Relaxed structures from a DFT study of SiHBr3 adsorbed on Si-terminated hexagonal MoSi2(10-11)

They can include metastable forms and reference structures, such as a clean host or a free molecule. Learned potentials proposed many of the starting structures, and made any amorphous part.

A slab (Br3HMo18Si43), relaxed in rev-vdW-DF2 with the first 27 atoms held:
65
Lattice="10.3614 0 0 -1.1248 10.3002 0 0 0 25" pbc="T T F"
Si 4.466 0.665 6
Si 9.451 2.389 6.018
Si 7.545 4.098 6
Si 2.169 5.822 6.018
Si 0.262 7.532 6
Si 5.248 9.255 6.018
Si 1.502 1.751 6.596
Si 4.58 5.184 6.596
Si 7.659 8.617 6.596
Si 7.383 1.099 7.139
Mo 5.476 2.832 7.148
Si 0.1 4.532 7.139
Mo 8.555 6.265 7.148
Si 3.179 7.965 7.139
Mo 1.273 9.699 7.148
Mo 9.818 0.487 7.717
Mo 2.536 3.92 7.717
Mo 5.614 7.354 7.717
Si 3.408 1.566 8.296
Mo 8.417 3.292 8.287
Si 6.487 4.999 8.296
Mo 1.134 6.726 8.287
Si -0.796 8.433 8.296
Mo 4.213 10.159 8.287
Si 0.491 2.657 8.839
Si 3.57 6.09 8.839
Si 6.649 9.524 8.839
Si 1.391 0.373 9.374
Si 6.365 2.104 9.431
Si 4.471 3.805 9.374
Si 9.444 5.539 9.43
Si 7.549 7.239 9.374
Si 2.161 8.972 9.43
Si 8.77 1.481 10.084
Si 1.488 4.91 10.079
Si 4.566 8.347 10.085
Mo 2.344 2.556 10.477
Mo 5.421 5.991 10.48
Mo 8.5 9.425 10.48
Si 4.275 0.839 10.591
Si 7.354 4.274 10.589
Si 0.07 7.709 10.588
Mo 6.703 0.191 11.182
Mo 9.784 3.627 11.178
Mo 2.5 7.057 11.174
Mo 5.259 3.054 11.615
Mo 8.339 6.488 11.612
Mo 1.056 9.921 11.615
Si 0.318 1.282 11.837
Si 3.393 4.713 11.836
Si 6.476 8.146 11.835
Si 7.659 2.406 12.229
Si 0.379 5.839 12.222
Si 3.454 9.27 12.232
Si 8.777 0.021 12.831
Si 3.227 1.739 12.826
Si 1.494 3.45 12.828
Si 6.303 5.166 12.823
Si 4.57 6.885 12.83
Si 9.385 8.605 12.824
H 8.274 6.457 15.121
Br 0.904 6.245 15.634
Br 8.869 3.519 15.663
Si 9.144 5.69 16.042
Br 8.649 6.165 18.144

A slab (Br3HMo18Si43), relaxed in rev-vdW-DF2 with the first 27 atoms held:
65
Lattice="10.3614 0 0 -1.1248 10.3002 0 0 0 25" pbc="T T F"
Si 4.466 0.665 6
Si 9.451 2.389 6.018
Si 7.545 4.098 6
Si 2.169 5.822 6.018
Si 0.262 7.532 6
Si 5.248 9.255 6.018
Si 1.502 1.751 6.596
Si 4.58 5.184 6.596
Si 7.659 8.617 6.596
Si 7.383 1.099 7.139
Mo 5.476 2.832 7.148
Si 0.1 4.532 7.139
Mo 8.555 6.265 7.148
Si 3.179 7.965 7.139
Mo 1.273 9.699 7.148
Mo 9.818 0.487 7.717
Mo 2.536 3.92 7.717
Mo 5.614 7.354 7.717
Si 3.408 1.566 8.296
Mo 8.417 3.292 8.287
Si 6.487 4.999 8.296
Mo 1.134 6.726 8.287
Si -0.796 8.433 8.296
Mo 4.213 10.159 8.287
Si 0.491 2.657 8.839
Si 3.57 6.09 8.839
Si 6.649 9.524 8.839
Si 1.392 0.373 9.373
Si 6.364 2.105 9.431
Si 4.47 3.806 9.373
Si 9.443 5.538 9.431
Si 7.549 7.24 9.374
Si 2.161 8.972 9.43
Si 8.768 1.482 10.086
Si 1.485 4.915 10.086
Si 4.564 8.346 10.084
Mo 2.342 2.559 10.477
Mo 5.422 5.989 10.476
Mo 8.501 9.426 10.477
Si 4.275 0.841 10.589
Si 7.353 4.274 10.592
Si 0.07 7.708 10.591
Mo 6.705 0.189 11.18
Mo 9.781 3.626 11.182
Mo 2.499 7.06 11.18
Mo 5.258 3.054 11.614
Mo 8.336 6.49 11.618
Mo 1.057 9.922 11.612
Si 0.32 1.282 11.83
Si 3.395 4.714 11.832
Si 6.473 8.148 11.832
Si 7.659 2.406 12.235
Si 0.376 5.842 12.235
Si 3.459 9.274 12.233
Si 8.777 0.024 12.826
Si 3.226 1.736 12.823
Si 1.495 3.453 12.829
Si 6.3 5.176 12.828
Si 4.564 6.885 12.822
Si 9.386 8.61 12.827
Br 5.995 1.415 15.712
Br 2.715 8.81 15.838
Br 6.315 8.407 16.075
Si 4.6 9.704 16.601
H 4.508 9.823 18.073

A slab (Br3HMo18Si43), relaxed in rev-vdW-DF2 with the first 27 atoms held:
65
Lattice="10.3614 0 0 -1.1248 10.3002 0 0 0 25" pbc="T T F"
Si 4.466 0.665 6
Si 9.451 2.389 6.018
Si 7.545 4.098 6
Si 2.169 5.822 6.018
Si 0.262 7.532 6
Si 5.248 9.255 6.018
Si 1.502 1.751 6.596
Si 4.58 5.184 6.596
Si 7.659 8.617 6.596
Si 7.383 1.099 7.139
Mo 5.476 2.832 7.148
Si 0.1 4.532 7.139
Mo 8.555 6.265 7.148
Si 3.179 7.965 7.139
Mo 1.273 9.699 7.148
Mo 9.818 0.487 7.717
Mo 2.536 3.92 7.717
Mo 5.614 7.354 7.717
Si 3.408 1.566 8.296
Mo 8.417 3.292 8.287
Si 6.487 4.999 8.296
Mo 1.134 6.726 8.287
Si -0.796 8.433 8.296
Mo 4.213 10.159 8.287
Si 0.491 2.657 8.839
Si 3.57 6.09 8.839
Si 6.649 9.524 8.839
Si 1.391 0.373 9.375
Si 6.365 2.105 9.431
Si 4.471 3.806 9.374
Si 9.444 5.538 9.43
Si 7.549 7.239 9.372
Si 2.161 8.972 9.431
Si 8.77 1.482 10.085
Si 1.487 4.912 10.082
Si 4.565 8.348 10.085
Mo 2.345 2.556 10.475
Mo 5.42 5.992 10.478
Mo 8.5 9.425 10.478
Si 4.275 0.84 10.592
Si 7.355 4.274 10.594
Si 0.069 7.711 10.587
Mo 6.704 0.191 11.181
Mo 9.787 3.626 11.182
Mo 2.498 7.058 11.177
Mo 5.261 3.055 11.617
Mo 8.337 6.489 11.611
Mo 1.055 9.921 11.617
Si 0.316 1.279 11.834
Si 3.395 4.714 11.839
Si 6.475 8.148 11.832
Si 7.661 2.4 12.231
Si 0.378 5.849 12.226
Si 3.455 9.272 12.233
Si 8.778 0.019 12.831
Si 3.229 1.74 12.827
Si 1.5 3.449 12.821
Si 6.294 5.18 12.824
Si 4.566 6.892 12.83
Si 9.381 8.6 12.83
H 8.657 4.318 14.339
Si 9.193 4.323 15.722
Br 0.508 5.793 15.8
Br 9.945 2.294 16.208
Br 7.596 4.928 17.127

A slab (Br3HMo18Si43), relaxed in rev-vdW-DF2 with the first 27 atoms held:
65
Lattice="10.3614 0 0 -1.1248 10.3002 0 0 0 25" pbc="T T F"
Si 4.466 0.665 6
Si 9.451 2.389 6.018
Si 7.545 4.098 6
Si 2.169 5.822 6.018
Si 0.262 7.532 6
Si 5.248 9.255 6.018
Si 1.502 1.751 6.596
Si 4.58 5.184 6.596
Si 7.659 8.617 6.596
Si 7.383 1.099 7.139
Mo 5.476 2.832 7.148
Si 0.1 4.532 7.139
Mo 8.555 6.265 7.148
Si 3.179 7.965 7.139
Mo 1.273 9.699 7.148
Mo 9.818 0.487 7.717
Mo 2.536 3.92 7.717
Mo 5.614 7.354 7.717
Si 3.408 1.566 8.296
Mo 8.417 3.292 8.287
Si 6.487 4.999 8.296
Mo 1.134 6.726 8.287
Si -0.796 8.433 8.296
Mo 4.213 10.159 8.287
Si 0.491 2.657 8.839
Si 3.57 6.09 8.839
Si 6.649 9.524 8.839
Si 1.392 0.372 9.374
Si 6.365 2.106 9.429
Si 4.47 3.806 9.373
Si 9.444 5.539 9.43
Si 7.549 7.24 9.374
Si 2.16 8.971 9.431
Si 8.77 1.478 10.08
Si 1.487 4.914 10.085
Si 4.565 8.349 10.085
Mo 2.341 2.558 10.479
Mo 5.421 5.993 10.478
Mo 8.502 9.424 10.477
Si 4.275 0.84 10.59
Si 7.353 4.276 10.588
Si 0.071 7.706 10.592
Mo 6.705 0.192 11.176
Mo 9.782 3.625 11.175
Mo 2.5 7.057 11.181
Mo 5.26 3.054 11.612
Mo 8.338 6.487 11.616
Mo 1.056 9.922 11.617
Si 0.316 1.281 11.835
Si 3.397 4.712 11.835
Si 6.476 8.149 11.836
Si 7.659 2.405 12.223
Si 0.376 5.836 12.233
Si 3.456 9.272 12.231
Si 8.777 0.021 12.826
Si 3.233 1.738 12.825
Si 1.491 3.45 12.831
Si 6.305 5.167 12.825
Si 4.575 6.886 12.831
Si 9.382 8.606 12.826
Br 5.94 0.228 15.638
Br 8.347 2.951 15.636
Br 4.829 3.641 16.216
Si 6.462 2.186 16.54
H 6.68 2.006 17.991

A slab (Br3HMo18Si43), relaxed in rev-vdW-DF2 with the first 27 atoms held:
65
Lattice="10.3614 0 0 -1.1248 10.3002 0 0 0 25" pbc="T T F"
Si 4.466 0.665 6
Si 9.451 2.389 6.018
Si 7.545 4.098 6
Si 2.169 5.822 6.018
Si 0.262 7.532 6
Si 5.248 9.255 6.018
Si 1.502 1.751 6.596
Si 4.58 5.184 6.596
Si 7.659 8.617 6.596
Si 7.383 1.099 7.139
Mo 5.476 2.832 7.148
Si 0.1 4.532 7.139
Mo 8.555 6.265 7.148
Si 3.179 7.965 7.139
Mo 1.273 9.699 7.148
Mo 9.818 0.487 7.717
Mo 2.536 3.92 7.717
Mo 5.614 7.354 7.717
Si 3.408 1.566 8.296
Mo 8.417 3.292 8.287
Si 6.487 4.999 8.296
Mo 1.134 6.726 8.287
Si -0.796 8.433 8.296
Mo 4.213 10.159 8.287
Si 0.491 2.657 8.839
Si 3.57 6.09 8.839
Si 6.649 9.524 8.839
Si 1.392 0.373 9.374
Si 6.365 2.105 9.43
Si 4.47 3.806 9.372
Si 9.443 5.539 9.431
Si 7.549 7.239 9.375
Si 2.161 8.972 9.431
Si 8.77 1.479 10.082
Si 1.486 4.914 10.085
Si 4.566 8.348 10.085
Mo 2.341 2.558 10.478
Mo 5.422 5.992 10.478
Mo 8.503 9.423 10.475
Si 4.276 0.841 10.594
Si 7.352 4.277 10.587
Si 0.071 7.707 10.592
Mo 6.709 0.192 11.181
Mo 9.78 3.624 11.176
Mo 2.5 7.058 11.181
Mo 5.258 3.055 11.61
Mo 8.338 6.487 11.617
Mo 1.057 9.922 11.617
Si 0.316 1.281 11.839
Si 3.397 4.714 11.833
Si 6.474 8.146 11.834
Si 7.66 2.416 12.227
Si 0.376 5.838 12.233
Si 3.458 9.266 12.231
Si 8.782 0.016 12.821
Si 3.216 1.747 12.825
Si 1.487 3.458 12.829
Si 6.302 5.166 12.83
Si 4.575 6.886 12.831
Si 9.387 8.607 12.827
H 5.571 0.874 14.335
Si 6.097 0.874 15.721
Br 7.77 2.345 15.815
Br 5.723 9.144 16.206
Br 4.487 1.47 17.116
